Relaxed structures from a DFT study of interstitial C at the coincidence interface of Al-terminated θ-CuAl2(001) with O-terminated α-quartz SiO2(0001)

They can include metastable forms and reference structures, such as a clean host or a free molecule. Learned potentials proposed many of the starting structures, and made any amorphous part.

A slab (Al60Cu30O60Si25, net moment 0.3 μB), relaxed in r2SCAN with the first 33 atoms held:
175
Lattice="6.0007 6.0007 0 -12.0015 6.0007 0 0 0 34.44" pbc="T T F"
Si 0.973 8.276 14.96
Si -8.948 5.575 15.169
Si -3.844 6.82 15.224
Si -0.735 3.488 15.343
Si -7.188 10.127 15.366
O -0.461 8.734 15.455
O -10.153 6.341 15.935
O -2.442 6.659 16.078
O 3.544 3.689 16.25
O -8.274 4.513 16.232
O -5.091 6.608 16.162
O 2.003 7.923 16.155
O 0.512 3.317 16.334
O -2.027 3.926 16.295
Al -1.923 8.589 16.326
O -5.868 10.186 16.315
Al -11.251 5.637 17.222
Cu -9.641 8.009 17.177
Al -3.192 2.905 17.411
Al -2.028 5.475 17.397
Cu 2.129 6.307 17.576
Al 0.736 4.32 17.81
Al -5.433 6.169 17.845
Al 3.356 4.197 17.956
Al -7.807 4.883 18.028
Cu -5.854 8.768 18.124
Cu 0.384 1.928 18.578
Cu -5.693 3.621 18.627
Al 4.371 6.695 18.581
Al -0.073 6.829 18.58
Al -7.758 7.617 18.769
Cu -3.624 4.786 19.001
Al -4.044 9.908 18.999
O -4.004 9.306 6.346
O -5.054 10.176 6.54
O -0.718 0.74 6.562
O -3.275 3.989 6.572
O -7.859 7.791 6.576
O 1.678 5.677 6.759
O -11.229 6.72 7.153
O -2.192 4.101 7.763
O 2.707 5.782 7.99
Si -4.47 9.181 7.987
Si -3.781 4.081 8.107
Si -7.502 7.892 8.123
Si -0.505 0.564 8.153
O -5.922 8.423 8.247
Si 1.146 5.38 8.26
O -3.475 7.966 8.503
O -4.444 5.425 8.685
O -4.436 2.817 8.821
O 0.76 3.92 8.762
O -7.985 6.479 8.852
O -3.874 10.46 8.864
O -6.694 11.184 8.925
O 0.295 6.503 9.054
O -8.262 9.015 9.058
O -0.768 1.76 9.194
Si -3.856 6.739 9.451
Si -8.914 5.465 9.714
Si -0.071 3.056 9.849
Si 0.887 7.789 9.858
Si -7.493 10.158 9.877
O -2.513 6.29 10.223
O -1.226 3.976 10.472
O -4.967 7.169 10.547
O -7.883 4.606 10.632
O 3.421 4.98 10.731
O -0.268 8.537 10.683
O -9.885 6.262 10.775
O 1.992 7.224 10.888
O -6.406 9.485 10.885
O 0.908 2.575 11.042
Si -1.949 5.185 11.231
Si -5.685 8.202 11.533
Si -6.956 3.697 11.557
Si 2.7 6.024 11.701
Si -10.456 7.329 11.845
O -3.183 4.481 12.006
O -0.92 5.96 12.205
O -5.811 4.562 12.327
O -6.766 7.315 12.348
O 1.589 5.151 12.517
O -4.567 8.794 12.539
O 3.76 6.76 12.656
O -1.913 8.997 12.689
O 0.391 0.687 12.814
O -9.284 7.897 12.83
Si -4.377 4.636 13.066
Si 0.26 5.692 13.267
Si -3.328 9.241 13.405
Si -7.812 7.757 13.485
Si -0.99 0.794 13.656
O -4.061 6.052 13.833
O -9.477 4.771 13.877
O 0.761 7.03 13.978
O -7.181 9.109 14.111
O -4.284 3.475 14.166
O -0.386 4.698 14.353
O -1.058 2.17 14.507
O 4.787 5.624 14.746
O -7.863 6.659 14.684
O -3.385 8.402 14.859
Cu -1.886 8.473 18.866
Cu -9.753 6.346 19.189
Cu -1.036 4.27 19.514
Cu -4.09 7.399 19.542
Cu 2.036 7.694 19.586
Cu -7.026 10.354 19.697
Al -2.117 6.317 20.629
Al 0.944 5.435 20.755
Al -6.023 8.334 20.85
Al -0.189 2.289 20.899
Al 2.867 3.499 20.921
Al -5.123 5.413 20.864
Al -0.109 8.397 20.877
Al -3.11 3.507 21.032
Al 3.901 6.301 21.072
Al -7.959 6.366 21.063
Al -2.882 9.223 21.11
Al -4.901 11.162 21.144
Cu -10.081 7.372 21.898
Cu -1.022 4.393 22.005
Cu 1.915 7.4 22.038
Cu -6.997 4.369 22.103
Cu -4.046 7.323 22.096
Cu -7.019 10.319 22.119
Al 1.008 3.383 23.193
Al -3.051 5.335 23.241
Al -0.076 6.394 23.221
Al -8.036 8.296 23.236
Al -0.096 0.411 23.265
Al -2.003 2.322 23.258
Al -4.99 3.435 23.293
Al -9.075 5.294 23.316
Al 2.879 5.278 23.32
Al -6.079 6.404 23.319
Al -4.989 9.365 23.325
Al -1.964 8.285 23.392
Cu -1.022 4.353 24.422
Cu -10.057 7.345 24.429
Cu 1.963 7.356 24.447
Cu -7.029 4.358 24.537
Cu -4.042 7.341 24.515
Cu -7.044 10.332 24.5
Al -0.089 2.296 25.599
Al -3.08 3.412 25.616
Al 2.895 3.376 25.639
Al 1.013 5.301 25.613
Al -1.97 6.384 25.637
Al 4.006 6.398 25.64
Al -4.986 5.298 25.698
Al -8.01 6.417 25.657
Al -6.102 8.302 25.691
Al -0.07 8.293 25.668
Al -3.096 9.406 25.708
Al -4.999 11.305 25.651
Cu -1.031 4.335 26.878
Cu -10.065 7.35 26.918
Cu 1.973 7.348 26.908
Cu -7.055 10.356 26.945
Cu -7.036 4.341 26.993
Cu -4.046 7.348 26.976
Al -0.131 0.43 27.884
Al -1.965 2.287 27.869
Al -4.91 3.432 27.892
Al 1.018 3.425 27.872
Al -9.133 5.288 27.909
Al -3.077 5.259 27.891
Al 2.853 5.264 27.873
Al -0.047 6.345 27.916
Al -6.183 6.478 27.895
Al -1.896 8.189 27.88
Al -8.03 8.311 27.921
Al -4.966 9.454 27.913

A slab (Al60CCu30O60Si25, net moment 1.7 μB), relaxed in r2SCAN with the first 33 atoms held:
176
Lattice="6.0007 6.0007 0 -12.0015 6.0007 0 0 0 34.44" pbc="T T F"
Si 0.973 8.276 14.96
Si -8.948 5.575 15.169
Si -3.844 6.82 15.224
Si -0.735 3.488 15.343
Si -7.188 10.127 15.366
O -0.461 8.734 15.455
O -10.153 6.341 15.935
O -2.442 6.659 16.078
O 3.544 3.689 16.25
O -8.274 4.513 16.232
O -5.091 6.608 16.162
O 2.003 7.923 16.155
O 0.512 3.317 16.334
O -2.027 3.926 16.295
Al -1.923 8.589 16.326
O -5.868 10.186 16.315
Al -11.251 5.637 17.222
Cu -9.641 8.009 17.177
Al -3.192 2.905 17.411
Al -2.028 5.475 17.397
Cu 2.129 6.307 17.576
Al 0.736 4.32 17.81
Al -5.433 6.169 17.845
Al 3.356 4.197 17.956
Al -7.807 4.883 18.028
Cu -5.854 8.768 18.124
Cu 0.384 1.928 18.578
Cu -5.693 3.621 18.627
Al 4.371 6.695 18.581
Al -0.073 6.829 18.58
Al -7.758 7.617 18.769
Cu -3.624 4.786 19.001
Al -4.044 9.908 18.999
O -8.609 7.802 6.536
O -3.501 9.716 6.499
O -0.25 0.685 6.576
O -3.265 3.976 6.569
O 1.545 5.707 6.674
O -10.897 6.518 7.414
O -6.266 7.832 7.608
O -2.167 4.129 7.744
O 2.67 5.835 7.822
Si -4.074 9.255 7.903
Si -7.908 7.77 7.986
Si -3.748 4.033 8.113
O -5.752 9.104 8.078
Si -0.337 0.581 8.186
Si 1.141 5.425 8.215
O -3.46 7.806 8.329
O -4.453 5.332 8.738
O -4.341 2.75 8.844
O 0.856 3.968 8.79
O -8.238 6.423 8.814
O 5.201 5.307 8.992
O -8.24 9.002 8.992
O -0.686 1.85 9.098
O 0.29 6.518 9.054
O -3.82 10.296 9.145
Si -3.896 6.706 9.4
Si -0.03 3.115 9.836
Si -7.514 10.154 9.838
Si -8.952 5.439 9.857
Si 0.896 7.783 9.876
O -2.596 6.332 10.292
O -1.212 4.042 10.403
O -5.058 7.265 10.376
O -0.262 8.589 10.65
O 3.324 4.899 10.69
O -7.794 4.75 10.751
O -9.932 6.253 10.876
O 1.949 7.185 10.943
O -6.461 9.519 10.897
O 0.881 2.593 11.071
Si -1.938 5.21 11.224
Si -5.687 8.237 11.476
Si -6.907 3.725 11.588
Si 2.693 5.965 11.697
Si -10.466 7.374 11.903
O -3.103 4.443 12.048
O -0.882 5.974 12.18
O -5.737 4.554 12.346
O -6.723 7.332 12.341
O -4.511 8.784 12.452
O 1.607 5.116 12.573
O 3.806 6.692 12.606
O -1.877 9.015 12.703
O -9.252 7.948 12.829
O 0.415 0.741 12.905
Si -4.311 4.619 13.085
Si 0.267 5.69 13.272
Si -3.317 9.238 13.384
Si -7.78 7.762 13.475
Si -1.005 0.797 13.673
O -4.025 6.045 13.836
O -9.487 4.76 13.883
O 0.761 7.034 13.977
O -7.145 9.104 14.12
O -4.252 3.468 14.194
O -0.402 4.702 14.352
O -1.114 2.177 14.515
O -7.862 6.651 14.663
O 4.766 5.631 14.766
O -3.392 8.397 14.839
Cu -1.882 8.476 18.872
Cu -9.748 6.34 19.186
Cu -1.033 4.269 19.514
Cu -4.085 7.396 19.543
Cu 2.047 7.716 19.564
Cu -7.026 10.35 19.695
Al -2.107 6.32 20.634
Al 0.953 5.431 20.742
Al -0.171 2.29 20.909
Al -5.129 5.414 20.871
Al -6.015 8.343 20.853
Al -0.104 8.414 20.865
Al -3.096 3.521 21.029
Al 2.872 3.501 20.954
Al 3.917 6.293 21.067
Al -7.951 6.368 21.074
Al -2.882 9.224 21.117
Al -4.904 11.159 21.15
Cu -10.072 7.363 21.909
Cu -1.011 4.394 22.014
Cu 1.923 7.403 21.992
Cu -7.003 4.371 22.116
Cu -4.045 7.324 22.099
Cu -7.009 10.317 22.131
Al -1.962 2.329 23.241
Al 1.015 3.375 23.226
Al -0.086 6.396 23.195
Al -8.024 8.288 23.247
Al -0.076 0.401 23.297
Al -4.989 3.45 23.262
Al -9.075 5.292 23.342
Al -3.042 5.333 23.26
Al 2.896 5.256 23.297
Al -6.08 6.413 23.331
Al -4.984 9.368 23.349
Al -1.973 8.293 23.414
Cu 1.975 7.358 24.334
Cu -1.011 4.361 24.467
Cu -10.04 7.335 24.451
Cu -4.047 7.35 24.522
Cu -7.027 10.332 24.53
Cu -7.03 4.363 24.564
Al -0.017 2.378 25.641
Al -3.045 3.423 25.579
Al 2.923 3.376 25.617
Al 1.018 5.287 25.574
Al 4.061 6.44 25.566
Al -0.105 8.259 25.594
Al -4.99 5.286 25.672
Al -2.029 6.317 25.668
Al -8.011 6.421 25.681
Al -6.079 8.306 25.72
Al -4.997 11.341 25.725
Al -3.071 9.363 25.782
Cu 1.983 7.355 26.6
Cu -6.988 4.268 27.039
Cu -1.014 4.345 27.025
Cu -4.023 7.303 27.038
Cu -10.065 7.392 27.004
Cu -7.073 10.431 26.995
Al -0.269 0.644 27.848
Al 1.265 3.629 27.844
Al -3.288 5.075 27.863
Al -9.097 5.264 27.945
Al -6.18 6.433 27.915
Al -1.761 7.999 27.861
Al -7.97 8.324 27.93
Al -4.975 9.459 27.957
Al -2.277 2.373 28.163
Al -5.012 3.079 28.17
Al 2.999 5.625 28.158
Al 0.278 6.317 28.182
C 2 7.355 28.627

A slab (Al60CCu30O60Si25, net moment 1.7 μB), relaxed in r2SCAN with the first 33 atoms held:
176
Lattice="6.0007 6.0007 0 -12.0015 6.0007 0 0 0 34.44" pbc="T T F"
Si 0.973 8.276 14.96
Si -8.948 5.575 15.169
Si -3.844 6.82 15.224
Si -0.735 3.488 15.343
Si -7.188 10.127 15.366
O -0.461 8.734 15.455
O -10.153 6.341 15.935
O -2.442 6.659 16.078
O 3.544 3.689 16.25
O -8.274 4.513 16.232
O -5.091 6.608 16.162
O 2.003 7.923 16.155
O 0.512 3.317 16.334
O -2.027 3.926 16.295
Al -1.923 8.589 16.326
O -5.868 10.186 16.315
Al -11.251 5.637 17.222
Cu -9.641 8.009 17.177
Al -3.192 2.905 17.411
Al -2.028 5.475 17.397
Cu 2.129 6.307 17.576
Al 0.736 4.32 17.81
Al -5.433 6.169 17.845
Al 3.356 4.197 17.956
Al -7.807 4.883 18.028
Cu -5.854 8.768 18.124
Cu 0.384 1.928 18.578
Cu -5.693 3.621 18.627
Al 4.371 6.695 18.581
Al -0.073 6.829 18.58
Al -7.758 7.617 18.769
Cu -3.624 4.786 19.001
Al -4.044 9.908 18.999
O -8.609 7.801 6.536
O -3.506 9.717 6.499
O -0.253 0.685 6.577
O -3.261 3.974 6.57
O 1.546 5.705 6.678
O -10.899 6.517 7.413
O -6.268 7.83 7.607
O -2.167 4.124 7.748
O 2.669 5.834 7.827
Si -4.077 9.255 7.903
Si -7.909 7.769 7.986
Si -3.749 4.032 8.111
O -5.754 9.102 8.079
Si -0.338 0.58 8.187
Si 1.141 5.423 8.219
O -3.461 7.806 8.329
O -4.453 5.331 8.736
O -4.347 2.749 8.839
O 0.856 3.965 8.793
O -8.238 6.422 8.815
O 5.202 5.305 8.992
O -8.241 9.001 8.992
O -0.686 1.847 9.101
O 0.288 6.515 9.057
O -3.822 10.296 9.144
Si -3.896 6.705 9.399
Si -0.03 3.113 9.838
Si -7.514 10.152 9.838
Si -8.953 5.437 9.857
Si 0.896 7.781 9.875
O -2.595 6.33 10.288
O -1.212 4.039 10.405
O -5.056 7.263 10.377
O -7.795 4.746 10.75
O 3.325 4.897 10.691
O -0.26 8.586 10.654
O -9.932 6.252 10.877
O 1.954 7.186 10.938
O -6.46 9.517 10.897
O 0.88 2.591 11.074
Si -1.938 5.209 11.224
Si -5.687 8.236 11.477
Si -6.907 3.724 11.589
Si 2.694 5.965 11.695
Si -10.466 7.372 11.904
O -3.106 4.444 12.046
O -0.885 5.974 12.181
O -5.739 4.554 12.348
O -6.723 7.33 12.341
O -4.511 8.784 12.453
O 1.606 5.119 12.57
O 3.806 6.693 12.606
O -1.877 9.013 12.704
O -9.252 7.946 12.831
O 0.416 0.739 12.906
Si -4.312 4.619 13.085
Si 0.267 5.69 13.271
Si -3.317 9.238 13.384
Si -7.779 7.762 13.475
Si -1.005 0.797 13.673
O -4.024 6.045 13.836
O -9.486 4.76 13.883
O 0.76 7.034 13.977
O -7.144 9.104 14.12
O -4.252 3.468 14.194
O -0.401 4.701 14.351
O -1.113 2.176 14.515
O -7.861 6.651 14.664
O 4.765 5.63 14.766
O -3.392 8.397 14.84
Cu -1.884 8.473 18.874
Cu -9.756 6.349 19.192
Cu -1.04 4.248 19.502
Cu -4.092 7.399 19.534
Cu 2.04 7.683 19.591
Cu -7.037 10.339 19.706
Al -2.136 6.294 20.626
Al 0.953 5.436 20.755
Al -0.192 2.273 20.9
Al 2.865 3.489 20.934
Al -5.125 5.397 20.866
Al -6.026 8.316 20.858
Al -0.112 8.373 20.883
Al -3.11 3.506 21.025
Al -7.961 6.347 21.054
Al 3.895 6.288 21.077
Al -2.909 9.202 21.119
Al -4.918 11.15 21.136
Cu -10.079 7.354 21.888
Cu -1.009 4.39 21.984
Cu -7.013 4.342 22.086
Cu -4.059 7.303 22.1
Cu 1.921 7.396 22.061
Cu -7.024 10.303 22.131
Al -1.989 2.301 23.229
Al 1.024 3.371 23.179
Al -3.058 5.315 23.223
Al -0.073 6.392 23.224
Al -8.028 8.271 23.241
Al -0.097 0.386 23.273
Al -5.004 3.422 23.282
Al -9.095 5.265 23.298
Al 2.886 5.279 23.345
Al -6.084 6.37 23.309
Al -5.01 9.33 23.339
Al -1.981 8.24 23.397
Cu -1.01 4.334 24.382
Cu -10.062 7.322 24.413
Cu -7.071 4.326 24.519
Cu -4.06 7.301 24.538
Cu 1.956 7.355 24.494
Cu -7.055 10.311 24.517
Al -3.036 3.374 25.541
Al -0.102 2.268 25.566
Al 2.884 3.344 25.64
Al -5.019 5.202 25.614
Al 1.022 5.28 25.588
Al -8.046 6.375 25.649
Al -2.02 6.313 25.674
Al 3.976 6.398 25.695
Al -6.133 8.255 25.701
Al -0.103 8.274 25.664
Al -3.14 9.36 25.683
Al -5.035 11.288 25.671
Cu -1.025 4.315 26.816
Cu -10.1 7.315 26.906
Cu -7.084 4.272 26.98
Cu -4.107 7.173 27.027
Cu 1.969 7.422 26.999
Cu -7.066 10.327 26.967
Al -3.327 4.876 27.734
Al -0.216 0.472 27.876
Al 0.944 3.35 27.894
Al -9.18 5.242 27.895
Al 2.789 5.191 27.863
Al -0.069 6.252 27.882
Al -6.278 6.404 27.883
Al -2.052 8.119 27.882
Al -8.07 8.29 27.932
Al -4.973 9.364 27.915
Al -1.937 2.418 28.155
Al -5.58 2.924 28.349
C -3.702 3.093 28.526

A slab (Al60CCu30O60Si25, net moment 1.6 μB), relaxed in r2SCAN with the first 33 atoms held:
176
Lattice="6.0007 6.0007 0 -12.0015 6.0007 0 0 0 34.44" pbc="T T F"
Si 0.973 8.276 14.96
Si -8.948 5.575 15.169
Si -3.844 6.82 15.224
Si -0.735 3.488 15.343
Si -7.188 10.127 15.366
O -0.461 8.734 15.455
O -10.153 6.341 15.935
O -2.442 6.659 16.078
O 3.544 3.689 16.25
O -8.274 4.513 16.232
O -5.091 6.608 16.162
O 2.003 7.923 16.155
O 0.512 3.317 16.334
O -2.027 3.926 16.295
Al -1.923 8.589 16.326
O -5.868 10.186 16.315
Al -11.251 5.637 17.222
Cu -9.641 8.009 17.177
Al -3.192 2.905 17.411
Al -2.028 5.475 17.397
Cu 2.129 6.307 17.576
Al 0.736 4.32 17.81
Al -5.433 6.169 17.845
Al 3.356 4.197 17.956
Al -7.807 4.883 18.028
Cu -5.854 8.768 18.124
Cu 0.384 1.928 18.578
Cu -5.693 3.621 18.627
Al 4.371 6.695 18.581
Al -0.073 6.829 18.58
Al -7.758 7.617 18.769
Cu -3.624 4.786 19.001
Al -4.044 9.908 18.999
O -4.235 3.5 6.525
O 1.369 5.317 6.511
O -7.307 7.229 6.58
O -8.216 8.254 6.716
O -4.958 10.151 6.839
O -10.357 6.324 6.902
C -5.21 11.495 6.919
O -2.716 3.735 7.029
O 5.464 5.759 6.994
Si -3.955 3.985 8.043
Si 1.567 5.504 8.08
Si -4.596 9.266 8.188
O 3.137 6.098 8.31
Si -7.553 7.926 8.264
O -3.556 8.004 8.34
Si 4.746 6.377 8.358
O -5.997 8.459 8.428
O -4.374 5.47 8.493
O -0.682 1.866 8.733
O 1.055 4.088 8.797
O 0.641 6.661 8.817
O -8.085 6.527 8.938
O -3.907 10.399 9.141
O -8.246 9.081 9.208
O -4.16 2.994 9.28
Si -3.806 6.734 9.333
O 5.306 5.363 9.502
Si 0.054 3.075 9.588
Si -8.88 5.444 9.854
Si 1.025 7.751 9.932
O -2.45 6.257 10.078
O -1.162 3.955 10.226
Si -7.468 10.111 10.174
O -4.877 7.109 10.504
O -7.726 4.58 10.593
O -0.244 8.414 10.691
O 0.882 2.425 10.841
O -9.774 6.17 10.988
O 1.941 7.006 11.027
O -6.324 9.365 11.026
O 3.402 4.705 11.128
Si -1.857 5.128 11.077
Si -6.846 3.641 11.543
Si -5.585 8.064 11.584
Si -10.439 7.358 11.84
Si 2.688 5.891 11.906
O -3.045 4.476 11.977
O -0.799 5.863 12.062
O -5.665 4.505 12.25
O -6.693 7.217 12.41
O -4.433 8.649 12.547
O 3.772 6.767 12.707
O -1.823 9.035 12.715
O 1.621 5.057 12.806
O -9.242 7.989 12.776
O 0.425 0.768 12.859
Si -4.254 4.598 13.034
Si 0.219 5.68 13.296
Si -3.254 9.227 13.415
Si -7.792 7.764 13.467
Si -0.965 0.806 13.681
O -4.006 6.012 13.842
O -9.473 4.751 13.882
O 0.668 7.064 13.956
O -4.231 3.435 14.143
O -7.148 9.105 14.111
O -0.513 4.745 14.378
O -1.058 2.169 14.534
O -7.894 6.679 14.676
O 4.814 5.626 14.76
O -3.354 8.401 14.874
Cu -1.885 8.473 18.871
Cu -9.753 6.346 19.189
Cu -1.035 4.273 19.515
Cu -4.09 7.399 19.542
Cu 2.037 7.694 19.586
Cu -7.027 10.355 19.697
Al -2.118 6.319 20.629
Al 0.945 5.436 20.756
Al -6.023 8.335 20.85
Al -0.189 2.291 20.899
Al 2.867 3.499 20.921
Al -5.123 5.413 20.865
Al -0.108 8.397 20.878
Al -3.11 3.508 21.032
Al 3.901 6.302 21.072
Al -7.959 6.366 21.063
Al -2.884 9.225 21.112
Al -4.902 11.163 21.143
Cu -10.082 7.373 21.898
Cu -1.022 4.394 22.005
Cu 1.915 7.401 22.039
Cu -6.997 4.37 22.103
Cu -4.047 7.324 22.096
Cu -7.019 10.319 22.119
Al 1.008 3.383 23.193
Al -3.051 5.336 23.242
Al -0.076 6.395 23.222
Al -8.036 8.296 23.236
Al -0.097 0.412 23.265
Al -2.004 2.323 23.259
Al -4.99 3.436 23.294
Al -9.075 5.294 23.316
Al 2.879 5.279 23.32
Al -6.08 6.404 23.32
Al -4.989 9.366 23.325
Al -1.964 8.285 23.393
Cu -1.022 4.354 24.422
Cu -10.058 7.346 24.429
Cu 1.963 7.357 24.448
Cu -7.03 4.359 24.538
Cu -4.043 7.342 24.516
Cu -7.044 10.333 24.501
Al -0.089 2.297 25.599
Al -3.08 3.413 25.616
Al 2.894 3.377 25.639
Al 1.013 5.301 25.613
Al -1.971 6.384 25.637
Al 4.006 6.399 25.64
Al -4.987 5.298 25.699
Al -8.01 6.418 25.657
Al -6.103 8.303 25.691
Al -0.07 8.294 25.669
Al -3.096 9.406 25.708
Al -5 11.306 25.651
Cu -1.031 4.336 26.878
Cu 1.973 7.349 26.909
Cu -10.065 7.35 26.918
Cu -7.056 10.356 26.945
Cu -7.037 4.342 26.994
Cu -4.047 7.349 26.977
Al -0.131 0.431 27.884
Al -1.964 2.288 27.869
Al -4.91 3.433 27.893
Al 1.017 3.425 27.873
Al -9.133 5.288 27.909
Al -3.077 5.26 27.892
Al 2.852 5.264 27.873
Al -0.048 6.345 27.916
Al -6.184 6.479 27.895
Al -1.897 8.189 27.88
Al -8.031 8.312 27.921
Al -4.966 9.455 27.913

A slab (Al60Cu30O60Si25, net moment 3.6 μB), relaxed in r2SCAN with the first 33 atoms held:
175
Lattice="6.0007 6.0007 0 -12.0015 6.0007 0 0 0 34.44" pbc="T T F"
Si 0.973 8.276 14.96
Si -8.948 5.575 15.169
Si -3.844 6.82 15.224
Si -0.735 3.488 15.343
Si -7.188 10.127 15.366
O -0.461 8.734 15.455
O -10.153 6.341 15.935
O -2.442 6.659 16.078
O 3.544 3.689 16.25
O -8.274 4.513 16.232
O -5.091 6.608 16.162
O 2.003 7.923 16.155
O 0.512 3.317 16.334
O -2.027 3.926 16.295
Al -1.923 8.589 16.326
O -5.868 10.186 16.315
Al -11.251 5.637 17.222
Cu -9.641 8.009 17.177
Al -3.192 2.905 17.411
Al -2.028 5.475 17.397
Cu 2.129 6.307 17.576
Al 0.736 4.32 17.81
Al -5.433 6.169 17.845
Al 3.356 4.197 17.956
Al -7.807 4.883 18.028
Cu -5.854 8.768 18.124
Cu 0.384 1.928 18.578
Cu -5.693 3.621 18.627
Al 4.371 6.695 18.581
Al -0.073 6.829 18.58
Al -7.758 7.617 18.769
Cu -3.624 4.786 19.001
Al -4.044 9.908 18.999
O -4.213 3.532 6.538
O -7.188 7.178 6.479
O -4.248 9.667 6.459
O 0.243 0.543 6.563
O 1.269 5.381 6.558
O -8.135 8.155 6.618
O 4.919 6.419 6.682
O -2.7 3.664 7.095
Si -4.361 9.242 7.997
Si -3.955 4.003 8.064
Si 1.437 5.574 8.138
Si -7.404 7.963 8.162
O -5.873 8.575 8.223
Si 4.552 6.573 8.327
O 2.962 6.217 8.407
O -4.308 5.498 8.521
O -3.412 8.02 8.537
O -0.82 1.982 8.833
O 0.995 4.131 8.825
O -7.951 6.575 8.866
O 0.481 6.697 8.872
O -3.823 10.541 8.872
O -8.159 9.103 9.08
O 5.282 5.4 9.177
O -4.239 3.015 9.288
Si -3.802 6.747 9.423
Si 0.002 3.139 9.652
Si -8.837 5.507 9.729
Si 0.952 7.785 9.96
Si -7.412 10.19 10.004
O -1.174 4.025 10.319
O -2.504 6.296 10.255
O -4.981 7.116 10.483
O -7.757 4.616 10.557
O -0.286 8.447 10.752
O 0.863 2.466 10.857
O -9.768 6.236 10.853
O -6.257 9.484 10.891
O 3.475 4.805 10.985
O 1.91 7.036 11.02
Si -1.883 5.157 11.193
Si -6.896 3.7 11.546
Si -5.631 8.148 11.523
Si 2.701 5.906 11.84
Si -10.454 7.347 11.795
O -3.06 4.441 12.049
O -0.822 5.903 12.153
O -5.71 4.557 12.267
O -6.775 7.326 12.32
O -4.487 8.677 12.534
O 1.636 5.039 12.72
O 3.755 6.761 12.703
O -1.875 9.097 12.714
O 0.4 0.72 12.789
O -9.301 7.973 12.785
Si -4.3 4.617 13.053
Si 0.269 5.671 13.306
Si -7.835 7.781 13.446
Si -3.307 9.244 13.413
Si -0.965 0.798 13.657
O -4.031 6.037 13.837
O -3.531 10.759 13.903
O 0.747 7.039 13.974
O -7.183 9.111 14.107
O -4.27 3.467 14.17
O -0.454 4.745 14.4
O -1.03 2.173 14.504
O -7.893 6.662 14.633
O 4.826 5.628 14.753
O -3.367 8.401 14.867
Cu -1.886 8.473 18.871
Cu -9.754 6.347 19.19
Cu -1.035 4.273 19.515
Cu -4.09 7.399 19.543
Cu 2.037 7.693 19.587
Cu -7.027 10.354 19.698
Al -2.118 6.318 20.629
Al 0.946 5.436 20.757
Al -6.023 8.334 20.849
Al -0.189 2.29 20.898
Al 2.867 3.499 20.921
Al -5.123 5.412 20.865
Al -0.108 8.397 20.878
Al -3.11 3.508 21.032
Al 3.901 6.302 21.072
Al -7.959 6.366 21.064
Al -2.884 9.224 21.112
Al -4.902 11.162 21.144
Cu -10.082 7.372 21.899
Cu -1.022 4.394 22.006
Cu 1.915 7.4 22.039
Cu -6.997 4.369 22.103
Cu -4.046 7.323 22.097
Cu -7.02 10.318 22.12
Al 1.008 3.383 23.193
Al -3.051 5.335 23.242
Al -0.076 6.394 23.223
Al -8.036 8.296 23.236
Al -0.097 0.412 23.266
Al -2.004 2.323 23.259
Al -4.99 3.435 23.294
Al -9.075 5.294 23.316
Al 2.879 5.278 23.32
Al -6.079 6.403 23.32
Al -4.989 9.366 23.326
Al -1.965 8.285 23.393
Cu -1.022 4.354 24.422
Cu -10.058 7.345 24.43
Cu 1.963 7.356 24.448
Cu -7.03 4.358 24.538
Cu -4.043 7.342 24.516
Cu -7.044 10.333 24.501
Al -0.089 2.297 25.599
Al -3.08 3.412 25.616
Al 2.894 3.376 25.639
Al 1.013 5.301 25.613
Al -1.971 6.384 25.638
Al 4.005 6.398 25.641
Al -4.986 5.298 25.699
Al -8.01 6.417 25.657
Al -6.103 8.302 25.691
Al -0.07 8.293 25.669
Al -3.096 9.406 25.709
Al -4.999 11.305 25.651
Cu -1.031 4.335 26.879
Cu -10.065 7.35 26.918
Cu 1.973 7.348 26.909
Cu -7.056 10.356 26.945
Cu -7.037 4.341 26.994
Cu -4.047 7.349 26.977
Al -0.131 0.43 27.884
Al -1.964 2.287 27.869
Al -4.91 3.432 27.893
Al 1.017 3.425 27.873
Al -9.133 5.288 27.91
Al -3.077 5.26 27.892
Al 2.852 5.264 27.874
Al -0.048 6.345 27.917
Al -6.184 6.479 27.895
Al -1.897 8.189 27.88
Al -8.031 8.312 27.922
Al -4.966 9.454 27.913
